Relaxed crystal structures

Pb(SeO3)2 (P-3), relaxed in r2SCAN+rVV10:
{"group": "P-3", "cell": {"a": 5.054, "c": 6.129}, "sites": [["Pb", "1a", 0, 0, 0], ["Se", "2d", "1/3", "2/3", 0.3285], ["O", "6g", 0.3268, 0.3561, 0.2133]]}

Hf(SeO3)2 (P21/c), relaxed in r2SCAN+rVV10:
{"group": "P2_1/c", "cell": {"a": 5.657, "b": 5.345, "c": 9.246, "beta": 93.21}, "sites": [["Hf", "2a", 0, 0, 0], ["Se", "4e", 0.3288, 0.0061, 0.3399], ["O", "4e", 0.2782, 0.9803, 0.1584], ["O", "4e", 0.2108, 0.2891, 0.3729], ["O", "4e", 0.122, 0.8134, 0.4039]]}

Hf(SeO3)2 (P21/c), relaxed in r2SCAN+rVV10:
{"group": "P2_1/c", "cell": {"a": 4.908, "b": 8.607, "c": 6.861, "beta": 109.3}, "sites": [["Hf", "2a", 0, 0, 0], ["Se", "4e", 0.6426, 0.1322, 0.342], ["O", "4e", 0.3566, 0.1439, 0.1198], ["O", "4e", 0.8893, 0.0365, 0.2632], ["O", "4e", 0.7607, 0.3177, 0.3442]]}

Th(CO3)2 (C2/c), relaxed in r2SCAN+rVV10:
{"group": "C2/c", "cell": {"a": 7.333, "b": 6.853, "c": 9.573, "beta": 120.22}, "sites": [["Th", "4e", 0, 0.7236, 0.25], ["C", "8f", 0.2852, 0.0539, 0.4103], ["O", "8f", 0.214, 0.0104, 0.2584], ["O", "8f", 0.2271, 0.9407, 0.4879], ["O", "8f", 0.4115, 0.1936, 0.4706]]}

Th(CO3)2 (P42/nmc), relaxed in r2SCAN+rVV10:
{"group": "P4_2/nmc", "origin": 1, "cell": {"a": 5.032, "c": 9.96}, "sites": [["Th", "2a", 0, 0, 0], ["C", "4d", 0, 0.5, 0.1375], ["O", "4d", 0, 0.5, 0.0026], ["O", "8g", 0, 0.2763, 0.1947]]}

PbP2O6 (P-1), relaxed in r2SCAN+rVV10:
{"group": "P-1", "cell": {"a": 8.484, "b": 4.924, "c": 6.56, "alpha": 108.08, "beta": 76.47, "gamma": 85.1}, "sites": [["Pb", "2i", 0.8231, 0.9058, 0.6389], ["P", "2i", 0.8021, 0.2961, 0.1911], ["P", "2i", 0.6284, 0.7864, 0.112], ["O", "2i", 0.676, 0.087, 0.2466], ["O", "2i", 0.6768, 0.5927, 0.2528], ["O", "2i", 0.8921, 0.3544, 0.3669], ["O", "2i", 0.4472, 0.827, 0.1537], ["O", "2i", 0.8948, 0.1929, 0.9515], ["O", "2i", 0.7365, 0.667, 0.8782]]}

PbP2O6 (P-1), relaxed in r2SCAN+rVV10:
{"group": "P-1", "cell": {"a": 7.244, "b": 7.48, "c": 5.306, "alpha": 86.69, "beta": 96.74, "gamma": 68.21}, "sites": [["Pb", "2i", 0.574, 0.7005, 0.458], ["P", "2i", 0.2197, 0.1098, 0.062], ["P", "2i", 0.2176, 0.735, -0.0901], ["O", "2i", 0.1781, 0.9623, 0.8791], ["O", "2i", -0.0001, 0.2666, 0.0647], ["O", "2i", 0.3071, 0.014, 0.3285], ["O", "2i", 0.3493, 0.6374, 0.1546], ["O", "2i", 0.3314, 0.2137, 0.9391], ["O", "2i", 0.2735, 0.6612, 0.6638]]}

PbP2O6 (P-1), relaxed in r2SCAN+rVV10:
{"group": "P-1", "cell": {"a": 7.182, "b": 4.689, "c": 7.963, "alpha": 103.82, "beta": 81.6, "gamma": 78.7}, "sites": [["Pb", "2i", 0.248, 0.1355, 0.345], ["P", "2i", 0.7313, 0.2555, 0.2704], ["P", "2i", 0.7087, 0.6771, 0.0564], ["O", "2i", 0.8074, -0.1025, 0.1875], ["O", "2i", 0.517, 0.3445, 0.3307], ["O", "2i", 0.8526, 0.3462, 0.4025], ["O", "2i", 0.1939, 1.3683, 0.1304], ["O", "2i", 0.7902, 0.367, 0.0992], ["O", "2i", 0.495, 0.7839, 0.1119]]}

Hf(SeO3)2 (C2/m), relaxed in r2SCAN+rVV10:
{"group": "C2/m", "cell": {"a": 8.567, "b": 5.508, "c": 6.861, "beta": 117.09}, "sites": [["Hf", "2a", 0, 0, 0], ["Se", "4i", 0.2411, 0, 0.7044], ["O", "4i", 0.2083, 0, 0.9301], ["O", "8j", 0.1191, 0.2621, 0.2412]]}

Th(SeO3)2 (C2/m), relaxed in r2SCAN+rVV10:
{"group": "C2/m", "cell": {"a": 9.44, "b": 5.837, "c": 7.26, "beta": 118.62}, "sites": [["Th", "2a", 0, 0, 0], ["Se", "4i", 0.23, 0, 0.6811], ["O", "4i", 0.1834, 0, 0.8807], ["O", "8j", 0.1411, 0.2752, 0.2499]]}

Th(SeO3)2 (C2/c), relaxed in r2SCAN+rVV10:
{"group": "C2/c", "cell": {"a": 13.594, "b": 5.415, "c": 7.835, "beta": 96.19}, "sites": [["Th", "4e", 0, 0.1124, 0.25], ["Se", "8f", 0.1577, 0.3197, 0.6532], ["O", "8f", 0.0451, 0.2135, 0.5464], ["O", "8f", 0.1201, 0.4138, 0.2368], ["O", "8f", 0.1551, 0.1187, 0.818]]}

Sr(IO3)2 (C2/c), relaxed in r2SCAN:
{"group": "C2/c", "cell": {"a": 14.555, "b": 5.692, "c": 7.705, "beta": 98.1}, "sites": [["Sr", "4e", 0, 0.154, 0.25], ["I", "8f", 0.1604, 0.292, 0.6713], ["O", "8f", 0.0432, 0.2189, 0.5734], ["O", "8f", 0.1386, 0.444, 0.2893], ["O", "8f", 0.1689, 0.0712, 0.8416]]}

Ca(IO3)2 (C2/c), relaxed in r2SCAN:
{"group": "C2/c", "cell": {"a": 14.065, "b": 5.592, "c": 7.532, "beta": 99.19}, "sites": [["Ca", "4e", 0, 0.1278, 0.25], ["I", "8f", 0.155, 0.3098, 0.662], ["O", "8f", 0.0348, 0.2177, 0.5613], ["O", "8f", 0.1288, 0.4226, 0.2798], ["O", "8f", 0.1676, 0.0874, 0.8388]]}

Ca(IO3)2 (C2/c), relaxed in r2SCAN:
{"group": "C2/c", "cell": {"a": 15.654, "b": 5.648, "c": 7.35, "beta": 114.49}, "sites": [["Ca", "4e", 0, 0.1252, 0.25], ["I", "8f", 0.1559, 0.3167, 0.7581], ["O", "8f", 0.0414, 0.2055, 0.5909], ["O", "8f", 0.1234, 0.4127, 0.3427], ["O", "8f", 0.1685, 0.1116, 0.9583]]}

Th(SeO3)2 (C2/c), relaxed in r2SCAN:
{"group": "C2/c", "cell": {"a": 15.001, "b": 5.469, "c": 7.935, "beta": 116.42}, "sites": [["Th", "4e", 0, 0.1105, 0.25], ["Se", "8f", 0.1596, 0.3206, 0.7591], ["O", "8f", 0.0505, 0.2032, 0.5768], ["O", "8f", 0.1172, 0.4129, 0.3024], ["O", "8f", 0.1537, 0.1278, 0.9211]]}

Th(SeO3)2 (C2/c), relaxed in r2SCAN+rVV10:
{"group": "C2/c", "cell": {"a": 14.599, "b": 5.46, "c": 7.794, "beta": 115.7}, "sites": [["Th", "4e", 0, 0.115, 0.25], ["Se", "8f", 0.1637, 0.3178, 0.761], ["O", "8f", 0.0501, 0.2059, 0.5793], ["O", "8f", 0.1219, 0.4151, 0.3089], ["O", "8f", 0.1571, 0.1216, 0.9245]]}
